Relaxed surfaces of TiW29B32Al4Ge2Ba (Cmmm)

Miller indices refer to the conventional cell with roughly a = 6.3 Å, b = 6.2 Å, c = 39.9 Å. A slab's termination, or an adsorbate's site, needn't be the most stable one. Unless it was free, the lattice is the bulk crystal's, which may come from another functional.

A (001) slab (4 Al, 32 B, 1 Ba, 2 Ge, 1 Ti and 29 W atoms), relaxed in r2SCAN with the first 58 atoms held:
69
Lattice="4.4106 0 0 -0.0525 4.4103 0 0 0 54.1146" pbc="T T F"
W 0 0 12.641
W 2.179 2.205 12.647
B 2.205 0 13.312
B -0.026 2.205 13.312
B 3.292 1.105 14.345
B 1.066 3.305 14.345
W 1.088 1.101 15.077
W 3.27 3.309 15.077
W 3.293 1.105 16.841
W 1.066 3.306 16.841
B 1.088 1.101 17.55
B 3.27 3.309 17.55
B 2.205 0 18.602
B -0.026 2.205 18.602
W 0 0 19.292
W 2.179 2.205 19.291
W 2.205 0 21.087
W -0.026 2.205 21.087
B 0 0 21.785
B 2.179 2.205 21.786
B 1.089 1.102 22.833
B 3.269 3.308 22.833
W 3.295 1.102 23.524
W 1.063 3.308 23.524
W 1.077 1.09 25.316
W 3.281 3.32 25.316
B 3.297 1.1 26.037
B 1.061 3.31 26.037
B 2.205 0 26.991
B -0.026 2.205 26.991
Ti 0 0 27.876
W 2.179 2.205 27.876
B 2.205 0 28.761
B -0.026 2.205 28.761
B 3.297 1.1 29.715
B 1.061 3.31 29.715
W 1.077 1.09 30.436
W 3.281 3.32 30.436
W 3.295 1.102 32.227
W 1.063 3.308 32.227
B 1.089 1.102 32.918
B 3.269 3.308 32.918
B 0 0 33.966
B 2.179 2.205 33.965
W 2.205 0 34.665
W -0.026 2.205 34.665
W 0 0 36.46
W 2.179 2.205 36.46
B 2.205 0 37.149
B -0.026 2.205 37.149
B 1.088 1.101 38.202
B 3.27 3.309 38.202
W 3.293 1.105 38.91
W 1.066 3.306 38.91
W 1.088 1.101 40.675
W 3.27 3.309 40.675
B 3.292 1.105 41.406
B 1.066 3.305 41.406
Ba 0 0 8.274
Ge 2.179 2.205 9.479
Al 2.205 0 10.953
Al -0.026 2.205 10.953
B 2.205 0 42.451
B -0.026 2.205 42.451
W 0 0 43.088
W 2.179 2.205 43.11
Al 2.205 0 44.878
Al -0.026 2.205 44.878
Ge 2.179 2.205 46.213

A (001) slab with Ba beyond the crystal's formula (4 Al, 32 B, 2 Ba, 2 Ge, 1 Ti and 29 W atoms), relaxed in r2SCAN:
70
Lattice="4.4106 0 0 -0.0525 4.4103 0 0 0 55.7514" pbc="T T F"
Ba 0 0 8.267
Ge 2.179 2.205 9.462
Al 2.205 0 10.946
Al -0.026 2.205 10.946
W 0 0 12.616
W 2.179 2.205 12.654
B 2.205 0 13.319
B -0.026 2.205 13.319
B 3.292 1.106 14.346
B 1.067 3.304 14.346
W 1.083 1.096 15.072
W 3.275 3.314 15.072
W 3.29 1.107 16.84
W 1.068 3.303 16.84
B 1.086 1.099 17.549
B 3.272 3.311 17.549
B 2.205 0 18.598
B -0.026 2.205 18.598
W 0 0 19.292
W 2.179 2.205 19.292
W 2.205 0 21.083
W -0.026 2.205 21.083
B 0 0 21.785
B 2.179 2.205 21.787
B 1.089 1.102 22.831
B 3.269 3.308 22.831
W 3.295 1.102 23.522
W 1.063 3.308 23.522
W 1.078 1.091 25.315
W 3.28 3.32 25.315
B 3.298 1.1 26.037
B 1.061 3.31 26.037
B 2.205 0 26.99
B -0.026 2.205 26.99
Ti 0 0 27.876
W 2.179 2.205 27.876
B 2.205 0 28.761
B -0.026 2.205 28.761
B 3.298 1.1 29.714
B 1.061 3.31 29.714
W 1.078 1.091 30.436
W 3.28 3.32 30.436
W 3.295 1.102 32.229
W 1.063 3.308 32.229
B 1.089 1.102 32.921
B 3.269 3.308 32.921
B 0 0 33.966
B 2.179 2.205 33.965
W 2.205 0 34.669
W -0.026 2.205 34.669
W 0 0 36.459
W 2.179 2.205 36.459
B 2.205 0 37.153
B -0.026 2.205 37.153
B 1.086 1.099 38.202
B 3.272 3.311 38.202
W 3.29 1.107 38.912
W 1.068 3.303 38.912
W 1.083 1.096 40.679
W 3.275 3.314 40.679
B 3.292 1.106 41.405
B 1.067 3.304 41.405
B 2.205 0 42.432
B -0.026 2.205 42.432
W 0 0 43.135
W 2.179 2.205 43.097
Al 2.205 0 44.805
Al -0.026 2.205 44.805
Ge 2.179 2.205 46.289
Ba 0 0 47.484

A (001) slab (8 Al, 64 B, 2 Ba, 4 Ge, 2 Ti and 58 W atoms), relaxed in r2SCAN:
138
Lattice="6.2004 0 0 0 6.2745 0 0 0 55.7514" pbc="T T F"
Ba 0 0 8.405
Ge 3.1 0 9.563
Ge 0 3.137 9.554
Al 1.606 1.628 10.94
Al 4.594 1.628 10.94
Al 1.606 4.647 10.94
Al 4.594 4.647 10.94
W 0 0 12.622
W 3.1 0 12.648
W 0 3.137 12.641
W 3.1 3.137 12.677
B 1.547 1.564 13.312
B 4.653 1.564 13.312
B 1.547 4.71 13.312
B 4.653 4.71 13.312
B 0 1.57 14.335
B 0 4.705 14.335
B 3.1 1.559 14.356
B 3.1 4.716 14.356
W 1.542 0 15.075
W 4.659 0 15.075
W 1.545 3.137 15.081
W 4.656 3.137 15.081
W 0 1.57 16.843
W 3.1 1.567 16.841
W 0 4.704 16.843
W 3.1 4.708 16.841
B 1.549 0 17.551
B 4.651 0 17.551
B 1.552 3.137 17.553
B 4.648 3.137 17.553
B 1.55 1.569 18.603
B 4.65 1.569 18.603
B 1.55 4.706 18.603
B 4.65 4.706 18.603
W 0 0 19.293
W 3.1 0 19.294
W 0 3.137 19.293
W 3.1 3.137 19.293
W 1.55 1.569 21.086
W 4.65 1.569 21.086
W 1.55 4.706 21.086
W 4.65 4.706 21.086
B 0 0 21.786
B 3.1 0 21.788
B 0 3.137 21.788
B 3.1 3.137 21.786
B 1.55 0 22.833
B 4.651 0 22.833
B 1.551 3.137 22.833
B 4.65 3.137 22.833
W 0 1.568 23.524
W 3.1 1.57 23.524
W 0 4.707 23.524
W 3.1 4.705 23.524
W 1.533 0 25.316
W 4.667 0 25.316
W 1.567 3.137 25.315
W 4.634 3.137 25.315
B 0 1.565 26.037
B 3.1 1.572 26.037
B 0 4.71 26.037
B 3.1 4.702 26.037
B 1.55 1.569 26.991
B 4.65 1.569 26.991
B 1.55 4.706 26.991
B 4.65 4.706 26.991
Ti 0 0 27.876
W 3.1 0 27.876
W 0 3.137 27.876
Ti 3.1 3.137 27.876
B 1.55 1.569 28.761
B 4.65 1.569 28.761
B 1.55 4.706 28.761
B 4.65 4.706 28.761
B 0 1.565 29.714
B 3.1 1.572 29.714
B 0 4.71 29.714
B 3.1 4.702 29.714
W 1.533 0 30.436
W 4.667 0 30.436
W 1.567 3.137 30.436
W 4.633 3.137 30.436
W 0 1.568 32.228
W 3.1 1.57 32.227
W 0 4.707 32.228
W 3.1 4.705 32.227
B 1.55 0 32.919
B 4.651 0 32.919
B 1.551 3.137 32.919
B 4.65 3.137 32.919
B 0 0 33.965
B 3.1 0 33.964
B 0 3.137 33.964
B 3.1 3.137 33.965
W 1.55 1.569 34.665
W 4.65 1.569 34.665
W 1.55 4.706 34.665
W 4.65 4.706 34.665
W 0 0 36.458
W 3.1 0 36.458
W 0 3.137 36.457
W 3.1 3.137 36.459
B 1.55 1.569 37.149
B 4.651 1.569 37.149
B 1.55 4.706 37.149
B 4.651 4.706 37.149
B 1.548 0 38.198
B 4.652 0 38.198
B 1.551 3.137 38.2
B 4.65 3.137 38.2
W 0 1.571 38.91
W 3.1 1.567 38.908
W 0 4.704 38.91
W 3.1 4.707 38.908
W 1.556 0 40.671
W 4.645 0 40.671
W 1.559 3.137 40.677
W 4.642 3.137 40.677
B 0 1.578 41.395
B 3.1 1.567 41.416
B 0 4.696 41.395
B 3.1 4.707 41.416
B 1.553 1.573 42.439
B 4.647 1.573 42.439
B 1.553 4.701 42.439
B 4.647 4.701 42.439
W 0 0 43.074
W 3.1 0 43.11
W 0 3.137 43.104
W 3.1 3.137 43.129
Al 1.494 1.509 44.811
Al 4.706 1.509 44.811
Al 1.494 4.765 44.811
Al 4.706 4.765 44.811
Ge 3.1 0 46.197
Ge 0 3.137 46.189
Ba 3.1 3.137 47.346
